Relaxed point defects in Tm3Rh8Sb4 (Fm-3m)

Each is one defect in a periodic cell, named by the atoms that it adds and removes. Nearby atoms may have rearranged, and its site needn't be the most stable one. Unless it was free, the lattice is the bulk crystal's, which may come from another functional.

One Rh vacancy (Rh31Sb16Tm12), relaxed in r2SCAN:
59
Lattice="-6.4188 -6.4188 0 6.4188 -6.4188 0 0 0 12.8377" pbc="T T T"
Sb 0.025 -6.394 0.028
Sb 3.163 -3.256 0.008
Tm -0.082 -9.748 0.059
Tm -3.329 -6.501 0.059
Sb -3.225 -3.225 0.097
Rh 1.551 -7.943 1.525
Rh -1.525 -4.868 1.525
Rh 1.591 -4.827 1.504
Rh -1.495 -7.913 1.623
Rh -1.987 -10.664 2.103
Rh -4.245 -8.406 2.103
Rh -2.085 -2.085 2.144
Tm -0.007 -0.007 2.877
Sb 3.214 -6.35 3.119
Sb 0.068 -3.205 3.119
Sb 0.121 -9.59 3.256
Sb -3.171 -6.298 3.256
Tm 0.034 -6.385 3.641
Rh 2.188 -4.231 4.249
Rh -2.062 -8.481 4.315
Rh 2.252 -8.513 4.275
Rh -2.095 -4.167 4.275
Rh -1.492 -1.492 4.812
Rh -1.495 -11.256 4.856
Rh -4.837 -7.914 4.856
Rh -4.887 -4.887 4.863
Tm 3.03 -6.452 6.298
Tm -0.033 -3.389 6.298
Sb -6.405 -6.405 6.413
Sb -3.264 -3.264 6.434
Sb 3.205 -3.213 6.419
Tm -0.036 -9.247 6.452
Tm -2.828 -6.455 6.452
Sb 0.153 -6.266 6.634
Rh 4.836 -4.911 7.93
Rh -1.588 -1.588 7.908
Rh 1.508 -1.583 7.93
Rh -4.931 -4.931 8.026
Rh 1.943 -4.476 8.371
Rh 2.054 -8.584 8.537
Rh -2.165 -4.365 8.537
Rh -2.204 -8.623 8.615
Tm -0.105 -6.524 9.484
Sb -0.015 -9.713 9.65
Sb 3.148 -6.456 9.592
Sb -3.294 -6.433 9.65
Sb -0.037 -3.271 9.592
Tm -0.124 -0.124 9.863
Rh 4.232 -4.343 10.697
Rh -2.247 -2.247 10.674
Rh 2.076 -2.187 10.697
Rh -4.499 -4.499 11.003
Rh -1.588 -8.007 11.334
Rh 1.509 -8.007 11.313
Rh -1.588 -4.91 11.313
Rh 1.499 -4.919 11.277
Sb -6.211 -6.211 12.733
Tm 3.628 -6.473 12.754
Tm -0.054 -2.791 12.754
